Relaxed surfaces of Ir2NiGe6 (P4/mbm)

Miller indices refer to the conventional cell with roughly a = 5.8 Å, c = 8.6 Å. A slab's termination, or an adsorbate's site, needn't be the most stable one. Unless it was free, the lattice is the bulk crystal's, which may come from another functional.

A (001) slab (12 Ge, 4 Ir and 2 Ni atoms), relaxed in RPBE:
18
Lattice="5.9544 0 0 0 5.9544 0 0 0 22.913" pbc="T T F"
Ni 2.977 0 7.421
Ge 1.444 1.533 8.464
Ge 4.461 1.483 8.532
Ge 4.51 4.421 8.464
Ge 1.494 4.471 8.532
Ir 0 0 10.085
Ir 2.977 2.977 10.085
Ge 2.088 0.89 11.434
Ge 3.867 5.065 11.434
Ge 5.065 2.088 11.479
Ge 0.89 3.867 11.479
Ir 0 0 12.828
Ir 2.977 2.977 12.828
Ge 4.421 1.444 14.449
Ge 1.483 1.494 14.381
Ge 1.533 4.51 14.449
Ge 4.471 4.461 14.381
Ni 0 2.977 15.492

A (001) slab with CO added as an adsorbate (1 C, 12 Ge, 4 Ir, 2 Ni and 1 O atoms), relaxed in RPBE with the first 11 atoms held:
20
Lattice="5.9544 0 0 0 5.9544 0 0 0 22.913" pbc="T T F"
Ni 2.977 0 6.171
Ge 1.444 1.533 7.214
Ge 4.51 4.421 7.214
Ge 4.461 1.483 7.282
Ge 1.494 4.471 7.282
Ir 0 0 8.835
Ir 2.977 2.977 8.835
Ge 2.088 0.89 10.184
Ge 5.065 2.088 10.229
Ge 0.89 3.867 10.229
Ge 3.867 5.065 10.184
Ir 0.001 0.002 11.587
Ir 2.976 2.976 11.587
Ge 1.427 1.55 13.115
Ge 4.52 4.412 13.108
Ge 4.442 1.468 13.192
Ge 1.51 4.49 13.193
Ni 5.948 2.984 14.414
C 5.909 3.018 16.224
O 5.875 3.048 17.378
